Relaxed crystal structures

BaMg2V2O8 (I41/acd), relaxed in r2SCAN:
{"group": "I4_1/acd", "origin": 2, "cell": {"a": 12.411, "c": 8.458}, "sites": [["Ba", "8a", 0, 0.25, 0.375], ["Mg", "16f", 0.1679, 0.4179, 0.125], ["V", "16e", 0.0809, 0, 0.25], ["O", "32g", 0.0017, 0.087, 0.654], ["O", "32g", 0.1588, 0.073, 0.3826]]}

BaAl2Ge2O8 (R-3), relaxed in r2SCAN:
{"group": "R-3", "cell": {"a": 4.79, "c": 25.24}, "sites": [["Ba", "3a", 0, 0, 0], ["Al", "6c", 0, 0, 0.1676], ["Ge", "6c", 0, 0, 0.4324], ["O", "6c", 0, 0, 0.3652], ["O", "18f", -0.0123, 0.318, 0.125]]}

BaAl2Ge2O8 (P-31c), relaxed in r2SCAN:
{"group": "P-31c", "cell": {"a": 4.789, "c": 16.853}, "sites": [["Ba", "2b", 0, 0, 0], ["Al", "2a", 0, 0, 0.25], ["Al", "2d", "2/3", "1/3", 0.25], ["Ge", "4f", "1/3", "2/3", 0.1487], ["O", "4f", "1/3", "2/3", 0.048], ["O", "12i", -0.0131, 0.3188, 0.1875]]}

BaAl2Si2O8 (R-3), relaxed in r2SCAN:
{"group": "R-3", "cell": {"a": 4.676, "c": 24.807}, "sites": [["Ba", "3a", 0, 0, 0], ["Al", "6c", 0, 0, 0.1677], ["Si", "6c", 0, 0, 0.4328], ["O", "6c", 0, 0, 0.3693], ["O", "18f", 0.0033, 0.3335, 0.1242]]}

BaSi2B2O8 (P-3c1), relaxed in PBEsol:
{"group": "P-3c1", "cell": {"a": 4.923, "c": 14.994}, "sites": [["Ba", "2b", 0, 0, 0], ["B", "4d", "1/3", "2/3", 0.1464], ["Si", "4d", "1/3", "2/3", 0.3464], ["O", "4d", "1/3", "2/3", 0.2411], ["O", "12g", 0.4465, 0.4613, 0.1093]]}

BaAl2Si2O8 (P-3c1), relaxed in PBEsol:
{"group": "P-3c1", "cell": {"a": 5.287, "c": 15.657}, "sites": [["Ba", "2b", 0, 0, 0], ["Al", "4d", "1/3", "2/3", 0.1473], ["Si", "4d", "1/3", "2/3", 0.3582], ["O", "4d", "1/3", "2/3", 0.2565], ["O", "12g", 0.431, 0.4198, 0.103]]}

BaGe2B2O8 (P-3c1), relaxed in PBEsol:
{"group": "P-3c1", "cell": {"a": 4.994, "c": 15.674}, "sites": [["Ba", "2b", 0, 0, 0], ["B", "4d", "1/3", "2/3", 0.1443], ["Ge", "4d", "1/3", "2/3", 0.3435], ["O", "4d", "1/3", "2/3", 0.2352], ["O", "12g", 0.4125, 0.4389, 0.1084]]}
